Relaxed structures from a DFT study of gaseous Mo(NtBu)Br; name: bromo(tert-butylimido)molybdenum

They can include metastable forms and fragments. An ion may have rearranged or come apart. Learned potentials proposed many of the starting structures.

The neutral form of Mo(NtBu)Br (1 Br, 4 C, 9 H, 1 Mo and 1 N atoms, quartet), relaxed in ωB97X-D3(BJ):
16
pbc="F F F"
Mo 0.824 -2.666 0.952
C 0.387 1.323 1.012
C -0.099 0.192 0.096
C -1.624 0.236 -0.061
C 0.593 0.261 -1.271
N 0.246 -1.07 0.726
H 0.136 2.302 0.574
H -0.087 1.249 2.002
H 1.479 1.27 1.145
H -2.116 0.15 0.92
H -1.971 -0.592 -0.698
H -1.932 1.187 -0.525
H 1.686 0.195 -1.155
H 0.262 -0.571 -1.913
H 0.353 1.209 -1.778
Br 1.864 -4.675 -0.027

The cation of Mo(NtBu)Br (1 Br, 4 C, 9 H, 1 Mo and 1 N atoms, charge +1, triplet), relaxed in ωB97X-D3(BJ):
16
pbc="F F F"
Mo 0.642 -2.651 1.257
C 0.427 1.234 1.018
C -0.122 0.136 0.1
C -1.643 0.225 -0.059
C 0.599 0.102 -1.252
N 0.162 -1.148 0.758
H 0.233 2.212 0.553
H -0.068 1.217 2
H 1.513 1.129 1.156
H -2.149 0.203 0.918
H -2.025 -0.596 -0.684
H -1.891 1.176 -0.553
H 1.685 -0.011 -1.121
H 0.226 -0.721 -1.88
H 0.409 1.05 -1.776
Br 2.003 -3.557 -0.435

The anion of Mo(NtBu)Br (1 Br, 4 C, 9 H, 1 Mo and 1 N atoms, charge -1, triplet), relaxed in ωB97X-D3(BJ):
16
pbc="F F F"
Mo -0.148 -2.924 -0.406
C -0.946 0.627 1.195
C 0.003 0.205 0.063
C -0.413 0.873 -1.255
C 1.449 0.579 0.416
N -0.079 -1.225 -0.097
H -0.662 0.118 2.129
H -1.977 0.326 0.949
H -0.92 1.719 1.357
H -1.439 0.573 -1.519
H -0.367 1.974 -1.182
H 0.252 0.539 -2.068
H 2.127 0.243 -0.385
H 1.563 1.67 0.55
H 1.751 0.07 1.345
Br -0.196 -5.368 -1.092
